Relaxed surfaces of Ti3Pb2O8 (R-3m)

Miller indices refer to the conventional cell with roughly a = 6.0 Å, c = 17.4 Å. A slab's termination, or an adsorbate's site, needn't be the most stable one. Unless it was free, the lattice is the bulk crystal's, which may come from another functional.

A (0001) slab (16 O, 4 Pb and 6 Ti atoms), relaxed in r2SCAN:
26
Lattice="5.968 0 0 -2.984 5.1684 0 0 0 25.4321" pbc="T T F"
Pb 0 0 7.412
O 1.588 0.917 8.651
O 4.38 0.917 8.651
O 2.984 3.335 8.651
O 0 3.446 8.661
Ti -1.49 2.585 9.669
Ti 1.49 2.585 9.669
Ti 0 5.166 9.669
O 2.984 1.723 10.671
O 0 1.86 10.706
O -1.373 4.238 10.706
O 1.373 4.238 10.706
Pb 0 0 11.98
Pb 0 3.446 13.452
O 0 1.586 14.726
O -1.611 4.376 14.726
O 1.611 4.376 14.726
O 2.984 1.723 14.762
Ti 1.49 0.86 15.764
Ti 4.478 0.86 15.764
Ti 2.984 3.448 15.764
O 0 0 16.772
O 2.984 0.111 16.781
O 1.588 2.529 16.781
O 4.38 2.529 16.781
Pb 0 3.446 18.02

A (10-14) slab (32 O, 8 Pb and 12 Ti atoms), relaxed in r2SCAN with the first 18 atoms held:
52
Lattice="5.968 0 0 0 9.2138 0 0 0 28.7203" pbc="T T F"
O 1.378 5.243 12.627
O 4.59 5.243 12.627
Ti 0 3.866 12.783
O 1.378 2.488 12.939
O 4.59 2.488 12.939
O 0 7.029 14.211
O 2.984 7.113 14.315
Pb 0 0.05 14.487
Pb 2.984 2.334 14.509
Ti 1.492 5.798 14.498
Ti 4.476 5.798 14.498
O 0 4.484 14.681
O 2.984 4.568 14.784
O 1.606 9.109 16.057
O 4.362 9.109 16.057
Ti 2.984 7.731 16.213
O 1.606 6.353 16.369
O 4.362 6.353 16.369
O 0 8.537 7.087
O 2.984 6.365 7.281
O 2.984 8.862 7.451
Pb 0 1.556 7.558
Ti 1.447 7.332 7.714
Ti 4.521 7.332 7.714
O 0 6.182 7.861
Ti 2.984 0.188 9.173
O 1.54 1.403 9.176
O 4.428 1.403 9.176
O 1.622 7.838 9.449
O 4.346 7.838 9.449
O 2.984 3.147 10.792
O 0 3.249 10.914
Pb 2.984 5.339 11.026
Ti 1.501 1.924 11.095
Ti 4.467 1.924 11.095
Pb 0 7.674 11.056
O 2.984 0.656 11.236
O 0 0.678 11.359
O 2.984 1.712 17.599
O 0 1.844 17.55
Pb 2.984 4.028 17.728
Ti 1.526 0.458 17.958
Ti 4.442 0.458 17.958
Pb 0 6.3 17.983
O 2.984 8.371 18.123
O 0 8.509 18.219
Ti 0 2.585 19.221
O 1.443 3.759 19.389
O 4.525 3.759 19.389
O 1.354 1.173 19.708
O 4.614 1.173 19.708
Pb 2.984 2.404 20.726

A (10-17) slab (40 O, 10 Pb and 15 Ti atoms), relaxed in r2SCAN with the first 27 atoms held:
65
Lattice="5.968 0 0 -2.984 13.5219 0 0 0 28.1678" pbc="T T F"
Ti 0 4.61 11.746
Pb 0 10.263 12.025
O 1.378 3.316 12.247
O 4.59 3.316 12.247
O 0 8.032 12.326
O 2.984 8.139 12.404
Ti -1.492 6.914 12.915
Ti 1.492 6.914 12.915
O 0 5.689 13.426
O 2.984 5.797 13.504
O -1.606 10.512 13.583
O 1.606 10.512 13.583
Pb 2.984 3.566 13.805
Ti 2.984 9.219 14.084
Pb 0 1.351 14.363
O -1.606 7.926 14.584
O 1.606 7.926 14.584
O 2.984 12.642 14.663
O 0 12.749 14.742
Ti -1.492 11.524 15.253
Ti 1.492 11.524 15.253
O 2.984 10.299 15.764
O 0 10.406 15.842
O 1.606 1.6 15.921
O 4.362 1.6 15.921
Pb 0 8.175 16.142
Ti 2.984 0.307 16.422
Pb 0 1.053 7.266
O 2.984 12.317 7.367
O 0 12.723 7.636
O 0 10.267 8.122
Ti -1.534 11.315 8.29
Ti 1.534 11.315 8.29
O 2.984 10.244 8.72
O 1.547 1.355 8.845
O 4.421 1.355 8.845
Ti 2.984 0.178 9.16
Pb 2.984 5.698 9.722
O -1.363 12.256 9.831
O 1.363 12.256 9.831
O 2.984 3.474 9.99
O 0 3.566 10.081
Ti 1.505 2.347 10.588
Ti 4.463 2.347 10.588
O 2.984 1.147 11.028
O 0 1.194 11.131
O 1.399 5.882 11.266
O 4.569 5.882 11.266
Pb 2.984 12.508 11.43
Pb 2.984 5.986 16.576
O 0 3.836 16.92
O -1.395 12.55 16.916
O 1.395 12.55 16.916
O 2.984 3.726 16.996
Ti 1.521 2.584 17.639
Ti 4.447 2.584 17.639
O 2.984 1.382 18.113
O 0 1.495 18.164
O 1.449 6.122 18.253
O 4.519 6.122 18.253
Ti 0 4.949 18.369
Pb 2.984 12.804 18.436
O 1.349 3.688 19.176
O 4.619 3.688 19.176
Pb 2.984 5.116 19.872
